Relaxed structures from a DFT study of Nb on Si's site at the Frank partial of vacancy type in Si (Fd-3m)

They can include metastable forms and reference structures, such as a clean host or a free molecule. Learned potentials proposed many of the starting structures, and made any amorphous part.

The defect in the dipole's cell (NbSi615, net moment 1 μB), relaxed in r2SCAN:
616
Lattice="21.269 -20.057 -2.2998 19.0102 20.057 1.6686 0 0 15.3992" pbc="T T T"
Si 34.031 -6.033 -0.569
Si 34.031 -3.637 -0.577
Si 29.583 -3.107 -0.583
Si 36.272 -2.787 -0.598
Si 36.275 -0.392 -0.608
Si 31.847 -7.017 -0.523
Si 23.004 -13.374 -0.357
Si 23.034 -11.02 -0.362
Si 29.715 -10.58 -0.439
Si 25.26 -10.141 -0.391
Si 25.29 -7.778 -0.391
Si 20.736 -7.293 -0.36
Si 27.48 -6.771 -0.427
Si 20.727 -4.987 -0.359
Si 27.512 -4.389 -0.425
Si 22.923 -4.2 -0.371
Si 18.596 -1.136 -0.374
Si 18.447 -17.276 -0.325
Si 20.72 -16.521 -0.337
Si 20.75 -14.169 -0.335
Si 16.193 -13.321 -0.296
Si 16.205 -10.96 -0.292
Si 18.486 -10.339 -0.327
Si 18.498 -8.021 -0.338
Si 14.018 -6.888 -0.294
Si 14.034 -4.553 -0.332
Si 16.341 -4.172 -0.347
Si 22.693 -1.925 -0.327
Si 24.791 -1.105 -0.252
Si 11.759 -9.732 -0.194
Si 11.728 -7.341 -0.164
Si 26.983 1.498 -0.178
Si 7.362 -6.066 -0.085
Si 7.395 -3.644 -0.042
Si 9.662 -2.891 -0.048
Si 2.825 -0.385 0.05
Si 0.578 0.392 0.033
Si 7.315 0.44 0.132
Si 9.549 -0.348 0.239
Si 30.561 0.417 1.189
Si 32.881 -2.849 1.349
Si 13.169 -1.371 1.269
Si 32.839 -0.412 1.282
Si 39.705 -0.381 1.316
Si 37.456 0.396 1.302
Si 30.699 -6.265 1.407
Si 30.682 -3.811 1.393
Si 15.447 -1.141 1.423
Si 30.624 2.919 1.36
Si 32.896 3.661 1.376
Si 32.929 6.076 1.412
Si 26.375 -13.244 1.539
Si 26.401 -10.865 1.528
Si 28.578 -9.858 1.49
Si 28.608 -7.463 1.491
Si 24.122 -7.111 1.54
Si 24.126 -4.779 1.548
Si 26.312 -3.839 1.519
Si 15.431 1.125 1.521
Si 28.552 7.32 1.488
Si 28.52 9.715 1.516
Si 21.87 -17.286 1.583
Si 24.127 -16.485 1.573
Si 17.33 -14.12 1.621
Si 24.148 -14.12 1.564
Si 19.606 -13.416 1.595
Si 19.633 -11.075 1.593
Si 21.884 -10.301 1.567
Si 15.115 -10.098 1.641
Si 21.902 -7.966 1.562
Si 15.11 -7.754 1.626
Si 17.4 -7.241 1.591
Si 17.42 -4.945 1.579
Si 19.638 -4.225 1.572
Si 12.963 -3.661 1.59
Si 19.606 -1.926 1.565
Si 21.747 -1.153 1.631
Si 21.663 1.135 1.63
Si 23.836 1.773 1.615
Si 17.541 1.942 1.59
Si 23.942 4.07 1.623
Si 26.261 4.511 1.638
Si 26.261 6.86 1.608
Si 21.797 8.01 1.64
Si 21.809 10.333 1.642
Si 24.088 10.961 1.609
Si 24.099 13.326 1.622
Si 12.841 -10.656 1.714
Si 25.887 -1.589 1.739
Si 17.363 4.221 1.666
Si 12.776 4.425 1.734
Si 19.567 4.993 1.652
Si 19.554 7.299 1.664
Si 14.995 7.808 1.709
Si 15.027 10.168 1.717
Si 17.257 11.039 1.684
Si 17.286 13.391 1.689
Si 19.543 14.179 1.664
Si 19.57 16.53 1.676
Si 21.843 17.286 1.664
Si 8.416 -7.015 1.822
Si 10.658 -6.382 1.785
Si 10.661 -3.96 1.834
Si 12.804 6.803 1.753
Si 10.561 10.625 1.783
Si 3.982 -3.561 1.912
Si 6.251 -2.808 1.9
Si 26.773 0.523 1.913
Si 4.001 2.803 1.948
Si 10.693 3.151 1.931
Si 6.234 3.667 1.937
Si 6.245 6.064 1.912
Si 8.421 7.069 1.88
Si 6.199 -0.392 2.03
Si 3.963 0.407 1.984
Si 10.564 0.682 2.22
Si 12.602 -0.12 3.136
Si 36.283 -2.786 3.241
Si 29.561 -0.402 3.198
Si 36.31 -0.391 3.209
Si 34.068 0.409 3.18
Si 31.858 -7.033 3.306
Si 34.038 -6.039 3.272
Si 34.047 -3.643 3.256
Si 29.502 -3.013 3.312
Si 34.037 2.824 3.292
Si 36.308 3.571 3.274
Si 29.716 -10.581 3.406
Si 27.47 -6.764 3.423
Si 27.487 -4.38 3.441
Si 16.439 -1.905 3.369
Si 14.22 1.582 3.439
Si 29.721 3.941 3.359
Si 29.64 6.372 3.388
Si 31.882 7.014 3.357
Si 18.45 -17.276 3.524
Si 20.722 -16.521 3.511
Si 20.751 -14.169 3.514
Si 23.005 -13.376 3.492
Si 23.034 -11.022 3.486
Si 18.505 -10.311 3.522
Si 25.26 -10.143 3.456
Si 18.529 -7.985 3.511
Si 25.287 -7.781 3.455
Si 20.774 -7.229 3.49
Si 20.796 -4.903 3.489
Si 14.031 -4.556 3.517
Si 16.337 -4.175 3.5
Si 23.007 -4.054 3.483
Si 18.581 -1.143 3.47
Si 18.559 1.157 3.515
Nb 25.457 1.987 3.513
Si 27.457 3.587 3.547
Si 25.181 7.741 3.527
Si 25.179 10.091 3.524
Si 27.45 10.65 3.458
Si 16.209 -13.307 3.555
Si 16.221 -10.942 3.558
Si 14.015 -6.891 3.555
Si 22.915 -1.73 3.559
Si 20.711 1.914 3.575
Si 13.976 3.868 3.632
Si 20.664 4.218 3.568
Si 16.166 4.818 3.601
Si 22.896 4.895 3.55
Si 16.162 7.145 3.623
Si 22.901 7.205 3.553
Si 18.391 7.988 3.593
Si 18.409 10.32 3.601
Si 13.884 10.892 3.647
Si 20.665 11.083 3.571
Si 13.909 13.269 3.644
Si 20.689 13.424 3.581
Si 16.139 14.137 3.616
Si 22.965 14.13 3.555
Si 16.159 16.501 3.617
Si 18.418 17.297 3.603
Si 11.758 -9.735 3.656
Si 11.726 -7.344 3.685
Si 24.943 -0.578 3.667
Si 11.667 7.503 3.69
Si 11.703 9.894 3.692
Si 7.362 -6.066 3.763
Si 7.394 -3.644 3.806
Si 9.662 -2.893 3.801
Si 9.548 3.9 3.849
Si 9.561 6.333 3.802
Si 2.824 -0.383 3.897
Si 0.577 0.392 3.878
Si 7.368 2.879 3.864
Si 7.312 0.44 3.98
Si 27.851 1.105 4.008
Si 9.546 -0.349 4.087
Si 13.169 -1.372 5.118
Si 33.055 -0.435 5.127
Si 30.859 0.368 5.079
Si 37.458 0.395 5.147
Si 30.718 -6.29 5.226
Si 30.723 -3.852 5.18
Si 32.924 -2.865 5.186
Si 39.706 -0.381 5.163
Si 32.933 3.668 5.25
Si 28.579 -9.859 5.336
Si 28.613 -7.465 5.33
Si 15.447 -1.142 5.274
Si 30.683 2.888 5.278
Si 32.947 6.085 5.269
Si 28.558 7.312 5.332
Si 21.87 -17.286 5.434
Si 24.127 -16.485 5.423
Si 24.149 -14.12 5.414
Si 19.609 -13.415 5.444
Si 26.375 -13.244 5.388
Si 19.634 -11.075 5.442
Si 26.401 -10.865 5.375
Si 21.884 -10.302 5.413
Si 21.902 -7.968 5.41
Si 17.4 -7.243 5.438
Si 24.121 -7.117 5.384
Si 17.42 -4.948 5.423
Si 24.116 -4.789 5.399
Si 19.639 -4.232 5.414
Si 26.278 -3.818 5.373
Si 12.963 -3.661 5.439
Si 19.588 -1.936 5.399
Si 15.43 1.124 5.366
Si 17.54 1.943 5.428
Si 23.967 4 5.438
Si 26.273 6.82 5.418
Si 28.52 9.708 5.365
Si 17.335 -14.119 5.473
Si 15.116 -10.097 5.49
Si 15.11 -7.754 5.474
Si 26.018 -1.529 5.522
Si 21.728 -1.174 5.451
Si 21.75 1.112 5.491
Si 23.967 1.667 5.522
Si 17.363 4.222 5.512
Si 26.279 4.452 5.456
Si 19.567 4.993 5.492
Si 19.554 7.299 5.508
Si 21.799 8.008 5.475
Si 21.81 10.332 5.485
Si 17.255 11.04 5.53
Si 24.089 10.959 5.454
Si 24.1 13.325 5.47
Si 17.284 13.393 5.535
Si 19.541 14.18 5.51
Si 19.569 16.532 5.523
Si 21.842 17.288 5.512
Si 12.843 -10.653 5.564
Si 10.657 -6.381 5.634
Si 12.773 4.427 5.581
Si 12.802 6.806 5.6
Si 14.993 7.81 5.555
Si 15.026 10.17 5.564
Si 10.565 10.615 5.622
Si 8.415 -7.014 5.67
Si 10.66 -3.959 5.683
Si 6.25 -2.807 5.748
Si 8.421 7.068 5.728
Si 3.981 -3.558 5.76
Si 3.962 0.407 5.834
Si 4 2.802 5.798
Si 10.691 3.151 5.779
Si 6.234 3.666 5.786
Si 6.244 6.063 5.761
Si 6.198 -0.391 5.88
Si 27.772 -0.055 6.051
Si 10.559 0.682 6.067
Si 29.825 -0.731 6.925
Si 12.596 -0.119 6.982
Si 34.044 -6.046 7.125
Si 34.058 -3.654 7.11
Si 29.64 -3.168 7.145
Si 36.294 -2.79 7.095
Si 36.36 -0.396 7.084
Si 34.14 0.405 7.066
Si 36.327 3.573 7.131
Si 31.86 -7.034 7.151
Si 16.447 -1.901 7.218
Si 34.066 2.82 7.155
Si 29.651 3.965 7.204
Si 29.638 6.38 7.241
Si 31.88 7.017 7.206
Si 23.007 -13.373 7.341
Si 23.036 -11.019 7.334
Si 29.716 -10.582 7.253
Si 25.262 -10.14 7.304
Si 25.294 -7.777 7.301
Si 20.739 -7.292 7.341
Si 27.48 -6.759 7.263
Si 20.728 -4.986 7.342
Si 27.511 -4.373 7.268
Si 16.343 -4.17 7.347
Si 22.927 -4.205 7.337
Si 18.59 -1.139 7.315
Si 18.566 1.16 7.344
Si 14.211 1.584 7.28
Si 27.45 10.651 7.305
Si 18.46 -17.276 7.381
Si 20.728 -16.519 7.365
Si 20.753 -14.167 7.365
Si 16.196 -13.321 7.405
Si 16.207 -10.959 7.408
Si 18.488 -10.338 7.372
Si 18.5 -8.02 7.361
Si 14.021 -6.884 7.404
Si 14.037 -4.55 7.365
Si 22.747 -1.926 7.388
Si 20.718 1.926 7.393
Si 27.352 3.633 7.409
Si 20.666 4.227 7.407
Si 16.164 4.821 7.445
Si 22.902 4.889 7.363
Si 22.909 7.199 7.377
Si 25.193 7.721 7.355
Si 18.389 7.991 7.436
Si 25.183 10.078 7.36
Si 18.407 10.323 7.447
Si 20.663 11.086 7.412
Si 20.688 13.427 7.426
Si 22.964 14.133 7.401
Si 11.765 -9.722 7.505
Si 11.732 -7.334 7.534
Si 24.866 -1.124 7.485
Si 13.973 3.871 7.478
Si 16.161 7.148 7.469
Si 11.668 7.503 7.538
Si 11.704 9.894 7.539
Si 13.885 10.891 7.496
Si 13.911 13.268 7.492
Si 16.14 14.137 7.465
Si 16.161 16.501 7.464
Si 18.42 17.297 7.452
Si 7.361 -6.064 7.611
Si 24.866 1.143 7.568
Si 7.393 -3.643 7.655
Si 9.661 -2.891 7.65
Si 2.823 -0.385 7.747
Si 0.576 0.392 7.729
Si 7.368 2.878 7.714
Si 9.549 3.899 7.699
Si 9.562 6.332 7.651
Si 7.311 0.439 7.831
Si 27.145 1.354 7.766
Si 9.546 -0.348 7.939
Si 30.783 0.353 8.865
Si 32.933 -2.869 9.039
Si 13.166 -1.368 8.964
Si 33.008 -0.431 8.954
Si 39.722 -0.384 9.025
Si 37.484 0.396 9.018
Si 30.732 -6.327 9.096
Si 30.762 -3.909 9.069
Si 15.443 -1.138 9.117
Si 30.643 2.896 9.092
Si 32.907 3.653 9.086
Si 32.933 6.072 9.116
Si 26.375 -13.245 9.238
Si 26.401 -10.867 9.224
Si 28.579 -9.863 9.184
Si 28.613 -7.471 9.177
Si 24.125 -7.131 9.237
Si 24.122 -4.806 9.249
Si 26.316 -3.864 9.227
Si 15.423 1.128 9.202
Si 28.563 7.341 9.183
Si 28.528 9.729 9.215
Si 21.872 -17.287 9.288
Si 24.128 -16.485 9.274
Si 17.329 -14.124 9.322
Si 24.149 -14.12 9.264
Si 19.605 -13.42 9.294
Si 19.629 -11.081 9.292
Si 21.883 -10.31 9.265
Si 15.113 -10.098 9.34
Si 21.899 -7.979 9.261
Si 15.107 -7.754 9.324
Si 17.396 -7.244 9.289
Si 17.413 -4.946 9.276
Si 19.63 -4.227 9.268
Si 12.964 -3.658 9.287
Si 19.595 -1.923 9.251
Si 21.736 -1.153 9.306
Si 21.688 1.145 9.345
Si 17.532 1.948 9.255
Si 23.954 4.177 9.324
Si 26.261 4.546 9.315
Si 19.564 5.002 9.334
Si 26.275 6.881 9.289
Si 21.798 8.01 9.307
Si 21.809 10.333 9.323
Si 24.088 10.962 9.29
Si 24.098 13.327 9.312
Si 12.84 -10.652 9.413
Si 26.071 -1.584 9.418
Si 23.829 1.913 9.426
Si 17.361 4.226 9.355
Si 12.776 4.427 9.431
Si 12.803 6.806 9.45
Si 19.552 7.307 9.352
Si 14.995 7.809 9.405
Si 15.027 10.169 9.414
Si 17.257 11.039 9.38
Si 17.285 13.392 9.385
Si 19.543 14.178 9.36
Si 19.57 16.53 9.373
Si 21.842 17.286 9.362
Si 8.417 -7.005 9.52
Si 10.66 -6.375 9.484
Si 10.662 -3.955 9.532
Si 10.567 10.614 9.47
Si 3.981 -3.562 9.611
Si 6.25 -2.808 9.599
Si 3.999 2.801 9.648
Si 10.694 3.151 9.63
Si 6.234 3.666 9.636
Si 6.244 6.063 9.61
Si 8.421 7.068 9.577
Si 6.195 -0.392 9.731
Si 27.698 0.109 9.734
Si 3.957 0.406 9.687
Si 10.565 0.682 9.919
Si 29.724 -0.674 10.704
Si 12.604 -0.119 10.835
Si 36.293 -2.79 10.947
Si 36.332 -0.395 10.928
Si 34.101 0.404 10.901
Si 31.868 -7.051 11.018
Si 34.045 -6.046 10.978
Si 34.06 -3.651 10.966
Si 29.599 -3.14 10.967
Si 34.045 2.819 10.997
Si 36.313 3.569 10.978
Si 29.63 3.966 11.043
Si 29.715 -10.58 11.105
Si 27.483 -6.788 11.121
Si 27.515 -4.413 11.13
Si 16.432 -1.903 11.063
Si 14.222 1.585 11.131
Si 29.631 6.386 11.086
Si 31.874 7.016 11.053
Si 18.447 -17.278 11.228
Si 20.72 -16.524 11.213
Si 20.749 -14.172 11.215
Si 23.004 -13.379 11.192
Si 23.033 -11.027 11.186
Si 18.484 -10.342 11.222
Si 25.261 -10.15 11.157
Si 18.497 -8.023 11.211
Si 25.291 -7.791 11.155
Si 20.735 -7.297 11.19
Si 20.723 -4.992 11.19
Si 14.031 -4.551 11.216
Si 16.335 -4.173 11.199
Si 22.923 -4.215 11.18
Si 22.734 -1.938 11.235
Si 18.569 -1.136 11.158
Si 18.503 1.163 11.192
Si 20.636 1.94 11.235
Si 27.324 3.665 11.25
Si 22.859 4.972 11.235
Si 22.886 7.264 11.243
Si 25.174 7.778 11.205
Si 25.176 10.116 11.211
Si 27.45 10.664 11.154
Si 16.191 -13.324 11.254
Si 16.203 -10.962 11.258
Si 14.018 -6.885 11.254
Si 24.844 -1.126 11.319
Si 24.834 1.138 11.334
Si 13.977 3.872 11.329
Si 20.645 4.244 11.258
Si 16.169 4.82 11.297
Si 16.163 7.147 11.32
Si 18.391 7.991 11.288
Si 18.408 10.323 11.298
Si 13.887 10.888 11.348
Si 20.667 11.078 11.263
Si 13.914 13.264 11.346
Si 20.689 13.421 11.277
Si 16.143 14.133 11.317
Si 22.965 14.127 11.252
Si 16.165 16.496 11.319
Si 18.423 17.294 11.305
Si 11.763 -9.72 11.354
Si 11.73 -7.333 11.384
Si 11.668 7.503 11.389
Si 11.704 9.894 11.39
Si 7.363 -6.063 11.463
Si 7.395 -3.642 11.506
Si 9.663 -2.89 11.501
Si 9.549 3.9 11.549
Si 9.562 6.334 11.501
Si 2.823 -0.386 11.605
Si 0.576 0.391 11.593
Si 27.104 1.378 11.567
Si 7.369 2.879 11.564
Si 7.313 0.439 11.68
Si 9.548 -0.348 11.788
Si 30.718 0.365 12.695
Si 13.175 -1.368 12.821
Si 32.955 -0.422 12.791
Si 30.721 -6.304 12.939
Si 30.734 -3.873 12.905
Si 32.914 -2.859 12.883
Si 39.695 -0.383 12.88
Si 37.441 0.393 12.875
Si 30.622 2.905 12.933
Si 32.893 3.654 12.932
Si 28.58 -9.865 13.04
Si 28.615 -7.475 13.038
Si 15.454 -1.138 12.977
Si 32.927 6.072 12.964
Si 28.555 7.349 13.028
Si 21.87 -17.287 13.135
Si 24.127 -16.485 13.124
Si 24.148 -14.12 13.115
Si 19.601 -13.422 13.144
Si 26.374 -13.245 13.09
Si 19.627 -11.083 13.142
Si 26.4 -10.866 13.079
Si 21.881 -10.312 13.115
Si 21.897 -7.98 13.111
Si 17.394 -7.245 13.139
Si 24.122 -7.131 13.086
Si 17.412 -4.948 13.125
Si 24.115 -4.805 13.097
Si 19.628 -4.228 13.117
Si 26.306 -3.861 13.07
Si 12.965 -3.658 13.14
Si 19.572 -1.924 13.092
Si 21.706 -1.15 13.138
Si 15.419 1.128 13.066
Si 17.525 1.949 13.128
Si 23.742 1.932 13.139
Si 26.232 4.608 13.135
Si 26.259 6.926 13.124
Si 28.527 9.735 13.063
Si 17.324 -14.126 13.171
Si 15.112 -10.099 13.19
Si 15.106 -7.755 13.174
Si 21.621 1.148 13.162
Si 17.36 4.228 13.214
Si 23.934 4.195 13.153
Si 19.562 5.004 13.196
Si 19.55 7.309 13.209
Si 21.792 8.025 13.185
Si 21.807 10.344 13.19
Si 17.257 11.037 13.233
Si 24.088 10.964 13.156
Si 24.1 13.328 13.171
Si 17.284 13.39 13.24
Si 19.543 14.174 13.212
Si 19.569 16.527 13.227
Si 21.842 17.284 13.215
Si 12.839 -10.652 13.262
Si 10.659 -6.378 13.336
Si 26.035 -1.583 13.257
Si 12.777 4.428 13.282
Si 12.803 6.808 13.302
Si 14.996 7.808 13.258
Si 15.026 10.168 13.268
Si 10.57 10.605 13.329
Si 8.416 -7.01 13.372
Si 10.662 -3.957 13.384
Si 6.251 -2.808 13.45
Si 8.421 7.069 13.428
Si 3.982 -3.561 13.463
Si 27.657 0.11 13.524
Si 3.965 0.407 13.537
Si 4.002 2.803 13.499
Si 10.694 3.153 13.48
Si 6.235 3.667 13.487
Si 6.244 6.065 13.461
Si 6.201 -0.392 13.581
Si 10.564 0.684 13.769
Si 29.654 -0.639 14.559
Si 12.601 -0.119 14.687
Si 34.014 0.401 14.773
Si 34.032 2.818 14.842
Si 36.305 3.566 14.825
Si 16.452 -1.902 14.923
Si 29.613 3.981 14.882
Si 29.626 6.392 14.93
Si 31.871 7.018 14.902
Si 24.722 1.171 15.03
Si 14.219 1.584 14.992
Si 27.294 3.749 15.05
Si 27.45 10.657 15.008
Si 18.526 1.163 15.056
Si 20.664 1.938 15.104
Si 20.658 4.239 15.116
Si 22.885 4.935 15.106
Si 22.895 7.234 15.106
Si 25.182 7.75 15.079
Si 18.391 7.988 15.145
Si 25.179 10.098 15.075
Si 20.665 11.084 15.124
Si 20.689 13.425 15.133
Si 22.965 14.13 15.106
Si 13.975 3.87 15.182
Si 16.167 4.818 15.153
Si 16.163 7.145 15.174
Si 11.668 7.504 15.245
Si 18.409 10.32 15.152
Si 13.885 10.891 15.201
Si 13.908 13.269 15.203
Si 16.138 14.136 15.171
Si 16.157 16.5 15.175
Si 18.417 17.295 15.158
Si 11.702 9.896 15.251
Si 7.37 2.879 15.414
Si 9.55 3.901 15.399
Si 9.561 6.335 15.352
